Relaxed structures from a DFT study of C on Si's site in SiC (P63mc); 4H polytype

They can include metastable forms, forms that only their symmetry keeps from distorting, and reference structures, such as a clean host or a free molecule. Many lattices were held, and may come from another functional. Learned potentials proposed many of the starting structures, and made any amorphous part.

A supercell with the defect (49 C and 47 Si atoms), relaxed in r2SCAN:
96
Lattice="9.2337 5.3311 0 -9.2337 5.3311 0 0 5.3311 10.0772" pbc="T T T"
Si -1.577 2.631 0.007
Si 1.53 2.66 0.002
Si 4.628 2.716 0.006
Si -3.078 5.342 0
Si 3.126 5.317 0.006
C 6.158 5.331 0.002
Si 9.186 5.316 0.007
Si -1.551 8.046 0.005
Si 1.547 7.992 0.002
Si 4.653 7.962 0.006
C 6.156 5.33 1.693
C -1.54 2.665 1.89
C 1.536 2.664 1.893
C -6.156 5.33 1.888
C -3.078 5.332 1.889
C 0 5.33 1.888
C 3.077 5.329 1.892
C -4.619 7.995 1.89
C -1.538 7.995 1.89
C 1.541 7.995 1.893
C 4.617 7.996 1.89
C 0.001 10.66 1.892
Si -0.002 1.775 2.522
Si -4.616 4.441 2.517
Si -1.539 4.441 2.517
Si 1.539 4.441 2.522
Si 4.633 4.449 2.475
Si -6.156 7.108 2.521
Si -3.077 7.109 2.517
Si 0.001 7.108 2.521
Si 3.081 7.106 2.522
Si 6.156 7.089 2.474
Si -1.554 9.779 2.475
Si 1.54 9.772 2.522
C -1.539 4.44 4.411
C 1.538 4.444 4.42
C -6.154 7.108 4.417
C -3.077 7.105 4.409
C 0 7.108 4.417
C 3.08 7.109 4.418
C 6.156 7.091 4.388
C -4.603 9.776 4.391
C -1.551 9.777 4.391
C 1.541 9.775 4.42
C 4.618 9.771 4.411
C -0.001 12.44 4.418
Si -3.078 5.33 5.027
Si -0.006 5.333 5.047
Si 3.084 5.331 5.033
Si -7.695 7.997 5.041
Si -4.612 7.995 5.036
Si -1.543 7.995 5.036
Si 1.539 7.997 5.041
Si 4.624 7.996 5.036
Si 7.688 7.995 5.036
Si -3.078 10.661 5.035
Si -0.006 10.662 5.033
Si 3.084 10.664 5.047
C -0.014 5.334 6.942
C -4.613 7.988 6.936
C -1.545 7.988 6.936
C 1.538 7.996 6.929
C 4.627 8.006 6.936
C -6.153 10.661 6.928
C -3.079 10.664 6.924
C -0.004 10.66 6.928
C 3.09 10.665 6.942
C 6.155 10.663 6.903
C -1.551 13.336 6.936
C 1.538 13.327 6.929
Si -1.576 6.202 7.585
Si 1.531 6.218 7.558
Si -6.152 8.88 7.558
Si -3.08 8.889 7.561
Si -0.007 8.88 7.558
Si 3.077 8.885 7.561
Si 6.155 8.927 7.585
Si 1.544 11.549 7.557
Si 4.65 11.533 7.585
Si -4.615 11.56 7.557
Si -1.544 11.56 7.557
Si -0.002 14.216 7.561
C -1.711 6.122 9.52
C 1.507 6.213 9.454
C -6.134 8.863 9.454
C -3.079 8.898 9.455
C -0.025 8.862 9.454
C 3.068 8.881 9.456
C 6.155 9.084 9.519
C 1.569 11.544 9.454
C 4.786 11.455 9.518
C -4.609 11.585 9.453
C -1.549 11.584 9.452
C 0.008 14.211 9.456
Si -6.156 10.662 10.075
Si 0 10.662 10.075

A supercell with the defect (49 C and 47 Si atoms), relaxed in HSE06:
96
Lattice="9.2337 5.3311 0 -9.2337 5.3311 0 0 5.3311 10.0772" pbc="T T T"
Si -1.578 2.629 0.006
Si 1.53 2.66 0.002
Si 4.63 2.718 0.005
Si -3.078 5.343 -0.001
Si 3.129 5.317 0.006
C 6.158 5.331 0.001
Si 9.183 5.317 0.006
Si -1.552 8.048 0.005
Si 1.548 7.992 0.001
Si 4.655 7.96 0.006
C 6.156 5.33 1.682
C -1.54 2.665 1.89
C 1.536 2.664 1.893
C -6.156 5.33 1.888
C -3.078 5.332 1.889
C 0 5.33 1.888
C 3.077 5.329 1.892
C -4.619 7.995 1.89
C -1.538 7.995 1.89
C 1.541 7.995 1.893
C 4.617 7.996 1.89
C 0.001 10.66 1.893
Si -0.003 1.775 2.522
Si -4.616 4.44 2.517
Si -1.539 4.441 2.517
Si 1.539 4.442 2.522
Si 4.634 4.449 2.473
Si -6.156 7.108 2.521
Si -3.078 7.109 2.517
Si 0 7.108 2.521
Si 3.081 7.106 2.522
Si 6.156 7.087 2.472
Si -1.555 9.78 2.473
Si 1.54 9.772 2.522
C -1.539 4.439 4.411
C 1.538 4.444 4.42
C -6.154 7.108 4.417
C -3.077 7.105 4.409
C -0.001 7.108 4.417
C 3.081 7.109 4.418
C 6.156 7.09 4.387
C -4.602 9.777 4.39
C -1.552 9.777 4.39
C 1.541 9.775 4.42
C 4.618 9.771 4.411
C -0.001 12.44 4.418
Si -3.078 5.33 5.026
Si -0.006 5.333 5.047
Si 3.084 5.331 5.032
Si -7.695 7.997 5.041
Si -4.612 7.995 5.035
Si -1.543 7.995 5.035
Si 1.539 7.997 5.041
Si 4.625 7.995 5.035
Si 7.687 7.995 5.035
Si -3.078 10.661 5.035
Si -0.006 10.662 5.032
Si 3.084 10.664 5.047
C -0.015 5.334 6.944
C -4.613 7.987 6.937
C -1.545 7.987 6.937
C 1.538 7.996 6.929
C 4.628 8.006 6.937
C -6.153 10.661 6.929
C -3.079 10.664 6.925
C -0.004 10.66 6.928
C 3.091 10.665 6.944
C 6.155 10.663 6.901
C -1.552 13.337 6.937
C 1.538 13.327 6.929
Si -1.577 6.201 7.587
Si 1.531 6.218 7.558
Si -6.152 8.88 7.558
Si -3.08 8.889 7.561
Si -0.007 8.879 7.558
Si 3.077 8.885 7.561
Si 6.155 8.929 7.587
Si 1.544 11.549 7.558
Si 4.652 11.533 7.587
Si -4.614 11.56 7.557
Si -1.544 11.56 7.557
Si -0.002 14.216 7.561
C -1.721 6.117 9.524
C 1.506 6.212 9.454
C -6.133 8.862 9.454
C -3.079 8.898 9.456
C -0.026 8.861 9.454
C 3.068 8.881 9.456
C 6.155 9.095 9.523
C 4.795 11.449 9.522
C 1.57 11.544 9.454
C -4.608 11.586 9.453
C -1.549 11.585 9.453
C 0.008 14.212 9.456
Si -6.156 10.663 10.074
Si 0 10.663 10.075

A supercell with the defect (49 C and 47 Si atoms), relaxed in PBEsol:
96
Lattice="9.2337 5.3311 0 -9.2337 5.3311 0 0 5.3311 10.0772" pbc="T T T"
Si -1.578 2.626 0.006
Si 1.53 2.66 0.002
Si 4.632 2.719 0.005
Si -3.078 5.342 -0.001
Si 3.131 5.319 0.005
C 6.158 5.331 0
Si 9.181 5.318 0.006
Si -1.554 8.049 0.004
Si 1.547 7.992 0.002
Si 4.654 7.957 0.005
C 6.156 5.33 1.672
C -1.54 2.665 1.891
C 1.536 2.664 1.893
C -6.156 5.33 1.888
C -3.078 5.332 1.889
C 0 5.331 1.888
C 3.077 5.33 1.893
C -4.618 7.995 1.89
C -1.538 7.995 1.89
C 1.541 7.995 1.894
C 4.617 7.996 1.89
C 0 10.66 1.893
Si -0.002 1.775 2.522
Si -4.616 4.44 2.517
Si -1.539 4.44 2.517
Si 1.539 4.442 2.522
Si 4.637 4.451 2.473
Si -6.155 7.108 2.521
Si -3.077 7.109 2.517
Si 0 7.108 2.521
Si 3.081 7.106 2.523
Si 6.156 7.084 2.472
Si -1.558 9.782 2.473
Si 1.54 9.773 2.523
C -1.538 4.439 4.411
C 1.538 4.444 4.42
C -6.154 7.108 4.417
C -3.077 7.105 4.409
C 0 7.108 4.417
C 3.081 7.109 4.419
C 6.156 7.089 4.385
C -4.602 9.777 4.388
C -1.552 9.777 4.388
C 1.542 9.776 4.42
C 4.618 9.771 4.41
C -0.001 12.44 4.418
Si -3.078 5.33 5.026
Si -0.006 5.333 5.048
Si 3.085 5.331 5.032
Si -7.695 7.998 5.041
Si -4.612 7.995 5.036
Si -1.543 7.995 5.036
Si 1.54 7.998 5.041
Si 4.626 7.996 5.036
Si 7.686 7.995 5.035
Si -3.078 10.661 5.036
Si -0.006 10.662 5.032
Si 3.085 10.664 5.048
C -0.016 5.335 6.944
C -4.613 7.987 6.937
C -1.545 7.987 6.937
C 1.538 7.996 6.929
C 4.629 8.006 6.937
C -6.153 10.66 6.928
C -3.079 10.663 6.925
C -0.005 10.66 6.928
C 3.091 10.666 6.944
C 6.155 10.663 6.901
C -1.553 13.337 6.937
C 1.538 13.327 6.929
Si -1.577 6.202 7.59
Si 1.531 6.218 7.557
Si -6.152 8.88 7.558
Si -3.08 8.889 7.561
Si -0.007 8.879 7.558
Si 3.077 8.885 7.561
Si 6.154 8.928 7.59
Si 1.544 11.549 7.557
Si 4.651 11.533 7.59
Si -4.615 11.56 7.557
Si -1.544 11.56 7.557
Si -0.002 14.216 7.561
C -1.728 6.113 9.527
C 1.505 6.212 9.454
C -6.132 8.861 9.454
C -3.079 8.898 9.455
C -0.027 8.86 9.454
C 3.068 8.881 9.456
C 6.155 9.103 9.526
C 4.802 11.445 9.524
C 1.571 11.543 9.454
C -4.609 11.588 9.453
C -1.549 11.586 9.453
C 0.008 14.211 9.456
Si -6.156 10.662 10.074
Si 0 10.662 10.074

A supercell with the defect (49 C and 47 Si atoms), relaxed in RPBE:
96
Lattice="9.2337 5.3311 0 -9.2337 5.3311 0 0 5.3311 10.0772" pbc="T T T"
Si -1.576 2.627 0.005
Si 1.53 2.661 0.002
Si 4.632 2.718 0.004
Si -3.078 5.342 -0.001
Si 3.129 5.319 0.005
C 6.158 5.331 0.001
Si 9.183 5.318 0.005
Si -1.554 8.048 0.004
Si 1.547 7.992 0.001
Si 4.653 7.959 0.005
C 6.156 5.33 1.681
C -1.54 2.664 1.891
C 1.536 2.664 1.893
C -6.156 5.33 1.888
C -3.078 5.332 1.889
C 0 5.33 1.888
C 3.077 5.329 1.893
C -4.618 7.995 1.89
C -1.538 7.995 1.89
C 1.541 7.995 1.894
C 4.617 7.996 1.89
C 0 10.66 1.893
Si -0.002 1.775 2.522
Si -4.616 4.44 2.517
Si -1.539 4.44 2.517
Si 1.539 4.442 2.522
Si 4.636 4.45 2.475
Si -6.155 7.108 2.521
Si -3.077 7.109 2.517
Si 0 7.108 2.521
Si 3.081 7.106 2.523
Si 6.156 7.085 2.474
Si -1.557 9.781 2.475
Si 1.54 9.773 2.523
C -1.538 4.439 4.411
C 1.538 4.444 4.42
C -6.154 7.108 4.417
C -3.077 7.105 4.409
C 0 7.108 4.417
C 3.081 7.109 4.418
C 6.156 7.09 4.386
C -4.602 9.776 4.389
C -1.552 9.777 4.389
C 1.541 9.776 4.42
C 4.618 9.771 4.41
C -0.001 12.44 4.418
Si -3.078 5.33 5.026
Si -0.006 5.333 5.047
Si 3.085 5.331 5.032
Si -7.695 7.997 5.041
Si -4.612 7.995 5.036
Si -1.543 7.996 5.036
Si 1.54 7.997 5.041
Si 4.625 7.995 5.036
Si 7.687 7.995 5.035
Si -3.078 10.661 5.036
Si -0.006 10.662 5.032
Si 3.085 10.664 5.047
C -0.015 5.335 6.944
C -4.614 7.987 6.937
C -1.545 7.987 6.937
C 1.538 7.996 6.929
C 4.629 8.006 6.937
C -6.153 10.66 6.929
C -3.079 10.663 6.925
C -0.005 10.66 6.928
C 3.091 10.666 6.944
C 6.155 10.663 6.902
C -1.553 13.337 6.936
C 1.538 13.327 6.929
Si -1.576 6.202 7.589
Si 1.531 6.218 7.557
Si -6.152 8.88 7.558
Si -3.08 8.889 7.561
Si -0.007 8.88 7.558
Si 3.077 8.885 7.561
Si 6.155 8.927 7.589
Si 1.543 11.549 7.557
Si 4.65 11.534 7.589
Si -4.615 11.56 7.557
Si -1.544 11.56 7.557
Si -0.003 14.216 7.561
C -1.721 6.117 9.524
C 1.506 6.212 9.453
C -6.133 8.862 9.454
C -3.079 8.897 9.455
C -0.026 8.861 9.454
C 3.068 8.881 9.456
C 6.155 9.095 9.523
C 4.795 11.449 9.522
C 1.57 11.543 9.454
C -4.609 11.587 9.453
C -1.549 11.585 9.452
C 0.008 14.212 9.455
Si -6.156 10.662 10.074
Si 0 10.662 10.074
